Relaxed structures: Fd-3m Ag2MoO4(111) on R-3m MgAl2Se4(0001)

2 cells of Ag2MoO4(111) on 6 of MgAl2Se4(0001), with [1-10] along [10-10]; the film is strained by +2.7% and +2.7% in the plane and −3.6% along its normal. The learned potential PET-MAD placed the film on the substrate, for up to three pairs of terminations. DFT then relaxed up to 6 Å on each side of the interface, with the rest of the substrate held and the rest of the film rigid, and the same atoms of each slab alone.

The interface (32 Ag, 24 Al, 12 Mg, 16 Mo, 64 O and 48 Se atoms), relaxed in r2SCAN+rVV10:
196
Lattice="0 6.7102 0 -11.6225 0 0 0 0 60.48" pbc="T T F"
Se -9.682 1.104 7.705
Se -5.808 1.104 7.705
Se -1.934 1.104 7.705
Se -11.619 4.459 7.705
Se -7.745 4.459 7.705
Se -3.871 4.459 7.705
Al -11.62 2.222 8.764
Al -7.746 2.222 8.764
Al -3.872 2.222 8.764
Al -9.683 5.577 8.764
Al -5.809 5.577 8.764
Al -1.934 5.577 8.764
Se -7.747 2.236 11.048
Se -3.873 2.236 11.048
Se 0.001 2.236 11.048
Se -9.685 5.591 11.048
Se -5.81 5.591 11.048
Se -1.936 5.591 11.048
Mg -9.685 1.118 12.482
Mg -5.811 1.118 12.482
Mg -1.937 1.118 12.482
Mg -7.748 4.473 12.482
Mg -3.874 4.473 12.482
Mg 0 4.473 12.482
Se -7.748 0 13.914
Se -3.874 0 13.914
Se 0 0 13.914
Se -9.685 3.355 13.914
Se -5.811 3.355 13.914
Se -1.937 3.355 13.914
Al -7.748 0 16.199
Al -3.874 0 16.199
Al 0 0 16.199
Al -9.685 3.355 16.199
Al -5.811 3.355 16.199
Al -1.937 3.355 16.199
Se -9.685 1.118 17.251
Se -5.811 1.118 17.251
Se -1.937 1.118 17.251
Se -7.748 4.473 17.251
Se -3.874 4.473 17.251
Se 0 4.473 17.251
Se -7.748 0 20.57
Se -3.874 0 20.57
Se 0 0 20.57
Se -9.685 3.355 20.57
Se -5.811 3.355 20.57
Se -1.937 3.355 20.57
Al -9.685 1.118 21.622
Al -5.811 1.118 21.622
Al -1.937 1.118 21.622
Al -7.748 4.473 21.622
Al -3.874 4.473 21.622
Al 0 4.473 21.622
Se -9.685 1.118 23.907
Se -5.811 1.118 23.907
Se -1.937 1.118 23.907
Se -7.748 4.473 23.907
Se -3.874 4.473 23.907
Se 0 4.473 23.907
Mg -7.748 0 25.339
Mg -3.874 0 25.339
Mg 0 0 25.339
Mg -9.685 3.355 25.339
Mg -5.811 3.355 25.339
Mg -1.937 3.355 25.339
Se -7.747 2.235 26.79
Se -3.875 2.247 26.776
Se -0.005 2.239 26.794
Se -9.686 5.597 26.767
Se -5.818 5.585 26.787
Se -1.935 5.588 26.751
Al -1.936 5.555 29.03
Al -7.703 2.21 29.082
Al -3.906 2.292 29.063
Al -0.054 2.289 29.079
Al -5.886 5.545 29.076
Al -9.638 5.61 29.05
Se -3.889 6.708 29.99
Se -9.68 3.365 30.071
Se -0.008 6.706 30.057
Se -7.755 0.001 30.174
Se -5.822 3.348 30.197
Se -1.968 3.376 30.171
Ag -0.473 5.61 32.389
Ag -3.656 0.487 32.46
Ag -9.426 4.314 32.558
O -11.551 3.554 33.07
O -5.716 0.789 33.42
O -2.403 2.118 33.374
O -8.137 5.87 33.352
O -5.532 4.64 33.498
O -2.466 5.508 33.52
O -11.487 0.739 33.625
O -8.436 2.463 33.553
Mo -0.746 2.238 33.954
Mo -6.488 6.004 34.013
Ag -4.738 2.629 34.526
Ag -10.257 5.947 34.854
Mo -8.478 2.578 35.292
Mo -2.627 5.6 35.294
O -3.528 0.344 35.729
O -0.754 2.525 35.707
O -9.379 4.066 35.761
O -6.577 6.006 35.805
O -9.323 1.154 35.949
O -6.808 2.637 35.909
O -3.483 4.148 35.89
O -0.992 5.724 35.973
Ag -5.495 0.916 37.132
Ag -11.418 0.841 37.227
Ag -2.691 2.32 37.175
Ag -5.605 4.29 37.245
Ag -11.398 4.068 37.276
Ag -8.445 5.869 37.272
O -1.847 0.59 38.603
O -7.631 1.002 38.612
O -10.122 2.493 38.586
O -4.621 2.493 38.615
O -7.658 3.945 38.603
O -1.82 4.357 38.612
O -10.432 5.848 38.615
O -4.311 5.848 38.586
Mo -8.46 2.473 39.186
Mo -2.648 5.828 39.186
Ag -0.731 2.483 39.799
Ag -6.543 5.839 39.799
Mo -4.625 2.496 40.407
Mo -10.437 5.851 40.407
O -11.263 0.612 40.983
O -5.418 1.02 40.994
O -8.466 2.475 40.978
O -2.963 2.478 41.006
O -5.452 3.967 40.983
O -11.229 4.376 40.994
O -8.774 5.833 41.006
O -2.655 5.83 40.978
Ag -7.51 0.806 42.365
Ag -1.7 0.807 42.365
Ag -10.417 2.48 42.371
Ag -7.511 4.162 42.365
Ag -1.698 4.161 42.365
Ag -4.606 5.835 42.371
O -9.595 0.59 43.743
O -6.248 2.493 43.727
O -3.784 3.945 43.743
O -0.437 5.848 43.727
O -3.757 1.002 43.753
O -0.747 2.493 43.755
O -9.568 4.357 43.753
O -6.558 5.848 43.755
Mo -4.585 2.473 44.327
Mo -10.397 5.828 44.327
Ag -8.48 2.483 44.94
Ag -2.668 5.839 44.94
Mo -0.751 2.496 45.547
Mo -6.562 5.851 45.547
O -7.389 0.612 46.124
O -1.544 1.02 46.135
O -10.711 2.478 46.147
O -4.592 2.475 46.119
O -1.578 3.967 46.124
O -7.355 4.376 46.135
O -10.403 5.83 46.119
O -4.9 5.833 46.147
Ag -9.451 0.824 47.446
Ag -6.603 2.463 47.433
Ag -3.551 0.435 47.545
Ag -9.595 4.237 47.557
Ag -3.542 4.2 47.568
Ag -0.949 5.522 47.607
O -5.613 4.351 48.605
O -5.622 0.671 48.816
O -2.723 2.243 48.784
O -8.598 2.568 48.8
O -0.057 3.256 48.813
O -8.048 5.856 48.861
O -0.447 0.366 49.049
Mo -6.338 5.815 49.346
Mo -1.09 2.001 49.467
Ag -10.148 6.045 49.798
O -3.524 5.793 49.945
Ag -4.982 2.534 50.023
Mo -8.851 2.601 50.589
O -9.919 1.304 51.004
O -9.576 4.156 51.108
O -6.257 5.643 51.073
O -1.201 2.248 51.211
O -7.301 2.376 51.405
Ag -11.585 4.477 51.616
Mo -3.483 5.343 51.644
O -4.149 3.706 51.846
Ag -3.111 1.691 52.142
O -1.8 5.262 52.12
Ag -5.947 1.009 52.223
O -4.193 6.604 52.76

The strained slab of Fd-3m Ag2MoO4(111) alone (32 Ag, 16 Mo and 64 O atoms), relaxed in r2SCAN+rVV10:
112
Lattice="0 6.7102 0 -11.6225 0 0 0 0 34.56" pbc="T T F"
O -10.853 3.255 6.88
Ag -9.119 4.419 7.404
O -1.635 1.957 7.512
Ag -0.329 5.07 7.501
O -10.912 0.393 7.879
Ag -3.485 1.206 8.026
Mo -11.582 2.036 8.025
O -7.734 5.765 8.231
O -2.235 5.654 8.429
O -5.488 0.849 8.542
O -8.767 2.33 8.577
O -5.112 4.698 8.648
Mo -6.191 5.995 9.056
Ag -10.092 5.887 9.63
O -11.556 2.537 9.71
Ag -4.864 2.736 9.896
Mo -2.352 5.422 10.173
Mo -8.678 2.504 10.302
O -2.969 3.779 10.616
O -6.964 2.531 10.785
O -9.394 4.077 10.822
O -6.465 5.948 10.842
O -3.4 6.685 10.807
O -0.728 5.685 10.862
O -9.424 1.053 11.038
Ag -2.503 2.173 12.03
Ag -11.502 0.884 12.083
Ag -5.449 0.913 12.089
Ag -11.498 3.833 12.085
Ag -5.614 4.234 12.22
Ag -8.454 5.86 12.207
O -1.862 0.609 13.511
O -7.646 1.021 13.521
O -10.137 2.512 13.495
O -4.636 2.512 13.524
O -7.673 3.965 13.511
O -1.834 4.376 13.521
O -10.447 5.867 13.524
O -4.326 5.867 13.495
Mo -8.474 2.492 14.095
Mo -2.663 5.847 14.095
Ag -0.746 2.503 14.708
Ag -6.558 5.858 14.708
Mo -4.64 2.515 15.316
Mo -10.451 5.87 15.316
O -11.278 0.631 15.892
O -5.433 1.04 15.903
O -8.481 2.494 15.887
O -2.978 2.497 15.915
O -5.467 3.986 15.892
O -11.244 4.395 15.903
O -2.67 5.849 15.887
O -8.789 5.852 15.915
Ag -7.525 0.825 17.274
Ag -1.715 0.827 17.274
Ag -10.432 2.499 17.28
Ag -7.526 4.182 17.274
Ag -1.713 4.18 17.274
Ag -4.621 5.855 17.28
O -6.263 2.512 18.636
O -0.451 5.867 18.636
O -9.61 0.609 18.652
O -3.772 1.021 18.662
O -0.761 2.512 18.664
O -3.799 3.965 18.652
O -9.583 4.376 18.662
O -6.573 5.867 18.664
Mo -4.6 2.492 19.236
Mo -10.412 5.847 19.236
Ag -8.495 2.503 19.849
Ag -2.683 5.858 19.849
Mo -0.766 2.515 20.456
Mo -6.577 5.87 20.456
O -7.404 0.631 21.033
O -1.559 1.04 21.044
O -4.607 2.494 21.028
O -1.593 3.986 21.033
O -7.37 4.395 21.044
O -10.418 5.849 21.028
O -10.726 2.497 21.056
O -4.915 5.852 21.056
Ag -6.618 2.482 22.342
Ag -9.466 0.844 22.354
Ag -3.566 0.454 22.454
Ag -3.557 4.219 22.477
Ag -9.61 4.257 22.466
Ag -0.964 5.541 22.516
O -5.628 4.37 23.514
O -5.637 0.691 23.725
O -2.737 2.262 23.693
O -8.613 2.588 23.709
O -0.072 3.276 23.722
O -8.063 5.876 23.77
O -0.461 0.385 23.958
Mo -6.353 5.835 24.255
Mo -1.105 2.02 24.376
Ag -10.163 6.064 24.707
Ag -4.997 2.553 24.932
O -3.539 5.812 24.854
Mo -8.866 2.621 25.497
O -9.934 1.323 25.913
O -9.591 4.175 26.017
O -6.272 5.662 25.982
O -1.216 2.268 26.119
O -7.316 2.396 26.314
Ag -11.6 4.497 26.525
Mo -3.498 5.362 26.553
O -4.164 3.725 26.755
O -1.815 5.281 27.029
Ag -5.962 1.028 27.132
Ag -3.126 1.711 27.051
O -4.208 6.623 27.669

The interface (32 Ag, 24 Al, 12 Mg, 16 Mo, 64 O and 48 Se atoms), relaxed in r2SCAN+rVV10:
196
Lattice="0 6.7102 0 -11.6225 0 0 0 0 60.48" pbc="T T F"
Se -9.682 1.104 7.228
Se -5.808 1.104 7.228
Se -1.934 1.104 7.228
Se -11.619 4.459 7.228
Se -7.745 4.459 7.228
Se -3.871 4.459 7.228
Al -11.62 2.222 8.288
Al -7.746 2.222 8.288
Al -3.872 2.222 8.288
Al -9.683 5.577 8.288
Al -5.809 5.577 8.288
Al -1.934 5.577 8.288
Se -7.747 2.236 10.571
Se -3.873 2.236 10.571
Se 0.001 2.236 10.571
Se -9.685 5.591 10.571
Se -5.81 5.591 10.571
Se -1.936 5.591 10.571
Mg -9.685 1.118 12.005
Mg -5.811 1.118 12.005
Mg -1.937 1.118 12.005
Mg -7.748 4.473 12.005
Mg -3.874 4.473 12.005
Mg 0 4.473 12.005
Se -7.748 0 13.438
Se -3.874 0 13.438
Se 0 0 13.438
Se -9.685 3.355 13.438
Se -5.811 3.355 13.438
Se -1.937 3.355 13.438
Al -7.748 0 15.723
Al -3.874 0 15.723
Al 0 0 15.723
Al -9.685 3.355 15.723
Al -5.811 3.355 15.723
Al -1.937 3.355 15.723
Se -9.685 1.118 16.775
Se -5.811 1.118 16.775
Se -1.937 1.118 16.775
Se -7.748 4.473 16.775
Se -3.874 4.473 16.775
Se 0 4.473 16.775
Se -7.748 0 20.093
Se -3.874 0 20.093
Se 0 0 20.093
Se -9.685 3.355 20.093
Se -5.811 3.355 20.093
Se -1.937 3.355 20.093
Al -9.685 1.118 21.145
Al -5.811 1.118 21.145
Al -1.937 1.118 21.145
Al -7.748 4.473 21.145
Al -3.874 4.473 21.145
Al 0 4.473 21.145
Se -9.685 1.118 23.43
Se -5.811 1.118 23.43
Se -1.937 1.118 23.43
Se -7.748 4.473 23.43
Se -3.874 4.473 23.43
Se 0 4.473 23.43
Mg -7.748 0 24.862
Mg -3.874 0 24.862
Mg 0 0 24.862
Mg -9.685 3.355 24.862
Mg -5.811 3.355 24.862
Mg -1.937 3.355 24.862
Se -3.873 2.236 26.146
Se -0.005 2.235 26.195
Se -9.686 5.591 26.194
Se -5.806 5.595 26.206
Se -7.741 2.24 26.583
Se -1.946 5.586 26.584
Al -3.869 2.252 28.396
Al -11.59 2.193 28.466
Al -9.69 5.554 28.468
Al -5.84 5.615 28.478
Al -7.774 2.211 29.017
Al -1.91 5.592 29.008
Se -4.063 0.154 29.548
Se -1.945 3.098 29.538
Se -5.584 3.465 29.54
Se -11.415 0.089 29.582
Se -9.899 3.447 29.589
Se -7.767 6.455 29.587
O -7.714 2.239 30.91
O -1.965 5.553 30.913
Ag -3.871 2.205 31.621
Mo -7.635 2.196 32.667
Mo -2.031 5.525 32.667
O -5.902 2.216 33.13
O -2.845 3.999 33.143
O -2.908 0.295 33.186
O -8.421 0.732 33.273
O -8.496 3.606 33.318
O -0.391 5.55 33.309
Ag -10.589 0.518 34.326
Ag -10.624 3.733 34.3
Ag -7.522 5.495 34.315
Ag -4.898 0.308 34.422
Ag -1.728 2.126 34.39
Ag -4.874 3.975 34.459
O -3.419 5.44 35.747
O -0.949 0.242 35.797
O -6.786 0.625 35.77
O -9.346 2.069 35.805
O -3.766 2.108 35.761
O -6.829 3.555 35.782
O -0.9 3.989 35.76
O -9.576 5.463 35.763
Mo -7.654 2.082 36.336
Mo -1.751 5.455 36.331
Ag -11.501 2.107 37.016
Ag -5.695 5.451 36.996
Mo -3.767 2.103 37.54
Mo -9.578 5.458 37.54
O -10.405 0.219 38.116
O -4.56 0.628 38.127
O -7.607 2.082 38.111
O -2.104 2.085 38.139
O -4.593 3.574 38.116
O -10.371 3.983 38.127
O -7.916 5.44 38.139
O -1.796 5.437 38.111
Ag -6.651 0.413 39.498
Ag -0.841 0.414 39.498
Ag -9.558 2.087 39.504
Ag -6.653 3.77 39.498
Ag -0.84 3.768 39.498
Ag -3.747 5.442 39.504
O -8.736 0.197 40.876
O -2.898 0.609 40.886
O -11.51 2.1 40.888
O -5.389 2.1 40.86
O -2.925 3.552 40.876
O -8.709 3.964 40.886
O -11.2 5.455 40.86
O -5.699 5.455 40.888
Mo -3.727 2.08 41.46
Mo -9.538 5.435 41.46
Ag -7.621 2.091 42.073
Ag -1.81 5.446 42.073
Mo -11.515 2.103 42.68
Mo -5.704 5.458 42.68
O -6.53 0.219 43.257
O -0.685 0.628 43.268
O -9.853 2.085 43.28
O -3.733 2.082 43.252
O -0.719 3.574 43.257
O -6.497 3.983 43.268
O -9.544 5.437 43.252
O -4.042 5.44 43.28
Ag -8.59 0.414 44.639
Ag -2.777 0.413 44.639
Ag -5.684 2.087 44.644
Ag -8.588 3.768 44.639
Ag -2.779 3.77 44.639
Ag -11.495 5.442 44.644
O -4.862 0.197 46.017
O -10.646 0.609 46.027
O -7.636 2.1 46.029
O -1.515 2.1 46
O -10.674 3.552 46.017
O -4.835 3.964 46.027
O -7.326 5.455 46
O -1.825 5.455 46.029
Mo -11.475 2.08 46.6
Mo -5.664 5.435 46.6
Ag -3.695 2.078 47.113
Ag -9.582 5.433 47.106
Mo -7.646 2.094 47.811
Mo -1.787 5.447 47.808
O -8.497 0.642 48.349
O -2.641 0.195 48.351
O -11.516 2.088 48.368
O -5.965 2.093 48.424
O -8.498 3.55 48.353
O -2.643 3.991 48.351
O -5.716 5.442 48.382
O -0.098 5.447 48.38
Ag -4.672 0.562 49.664
Ag -4.661 3.616 49.669
Ag -7.949 5.445 49.676
Ag -10.613 0.307 49.876
Ag -1.965 2.099 49.873
Ag -10.621 3.86 49.881
O -9.465 2.086 50.836
O -1.129 0.204 50.907
O -1.131 4.007 50.907
O -3.73 5.459 50.938
O -6.936 0.592 51.041
O -6.93 3.568 51.049
Mo -1.979 5.461 51.515
Mo -7.831 2.081 51.567
Ag -5.861 5.435 51.728
O -1.958 5.464 53.208
O -7.973 2.077 53.256

The strained slab of Fd-3m Ag2MoO4(111) alone (32 Ag, 16 Mo and 64 O atoms), relaxed in r2SCAN+rVV10:
112
Lattice="0 6.7102 0 -11.6225 0 0 0 0 35.84" pbc="T T F"
O -1.681 5.607 6.753
O -7.848 2.174 7.032
Ag -3.817 2.081 8.443
Mo -1.821 5.562 8.435
Mo -7.463 2.713 8.585
O -5.718 3.267 8.594
O -3.136 0.024 8.938
O -2.223 3.866 8.949
O -8.614 4.017 9.075
O -0.26 6.059 9.161
O -7.671 1.324 9.705
Ag -10.599 3.872 10.141
Ag -7.603 5.743 10.128
Ag -10.555 0.697 10.274
Ag -1.583 2.185 10.34
Ag -4.906 0.293 10.393
Ag -4.774 4.134 10.36
O -3.768 2.1 11.614
O -6.867 3.398 11.594
O -0.725 4.191 11.614
O -3.425 5.293 11.62
O -9.56 5.495 11.626
O -1.164 0.402 11.711
O -9.38 1.908 11.725
O -6.624 0.453 11.896
Mo -7.641 1.929 12.169
Mo -1.764 5.513 12.194
Ag -11.506 2.147 12.923
Ag -5.748 5.295 12.941
Mo -3.782 2.095 13.395
Mo -9.594 5.45 13.395
O -10.42 0.211 13.972
O -4.575 0.619 13.983
O -7.623 2.074 13.967
O -2.12 2.076 13.995
O -4.609 3.566 13.972
O -10.386 3.974 13.983
O -7.931 5.431 13.995
O -1.812 5.429 13.967
Ag -6.667 0.405 15.354
Ag -0.857 0.406 15.354
Ag -9.574 2.079 15.36
Ag -6.668 3.761 15.354
Ag -0.855 3.76 15.354
Ag -3.763 5.434 15.36
O -8.752 0.189 16.732
O -2.914 0.6 16.742
O -11.526 2.092 16.744
O -5.405 2.092 16.715
O -2.941 3.544 16.732
O -8.725 3.955 16.742
O -11.216 5.447 16.715
O -5.715 5.447 16.744
Mo -3.742 2.071 17.315
Mo -9.553 5.426 17.315
Ag -7.636 2.082 17.928
Ag -1.825 5.437 17.928
Mo -11.53 2.095 18.536
Mo -5.719 5.45 18.536
O -6.546 0.211 19.112
O -0.701 0.619 19.123
O -9.868 2.076 19.135
O -3.749 2.074 19.107
O -0.735 3.566 19.112
O -6.512 3.974 19.123
O -9.56 5.429 19.107
O -4.057 5.431 19.135
Ag -8.605 0.406 20.495
Ag -2.792 0.405 20.494
Ag -5.7 2.079 20.5
Ag -8.604 3.76 20.494
Ag -2.794 3.761 20.495
Ag -11.511 5.434 20.5
O -4.878 0.189 21.872
O -10.662 0.6 21.882
O -7.652 2.092 21.884
O -1.531 2.092 21.856
O -10.689 3.544 21.872
O -4.851 3.955 21.882
O -7.342 5.447 21.856
O -1.841 5.447 21.884
Mo -11.49 2.071 22.456
Mo -5.679 5.426 22.456
Ag -3.71 2.069 22.968
Ag -9.597 5.424 22.962
Mo -7.661 2.086 23.666
Mo -1.803 5.438 23.664
O -2.657 0.187 24.206
O -8.512 0.634 24.204
O -11.531 2.08 24.223
O -8.513 3.541 24.208
O -2.659 3.982 24.206
O -5.731 5.434 24.237
O -0.114 5.439 24.236
O -5.98 2.085 24.28
Ag -4.687 0.554 25.52
Ag -4.677 3.608 25.525
Ag -7.964 5.436 25.532
Ag -10.629 0.298 25.732
Ag -1.98 2.091 25.729
Ag -10.637 3.851 25.737
O -9.481 2.077 26.692
O -1.145 0.196 26.763
O -1.147 3.999 26.763
O -3.746 5.451 26.794
O -6.952 0.584 26.897
O -6.946 3.559 26.905
Mo -7.846 2.072 27.423
Mo -1.995 5.453 27.37
Ag -5.877 5.426 27.583
O -7.988 2.069 29.111
O -1.974 5.456 29.064
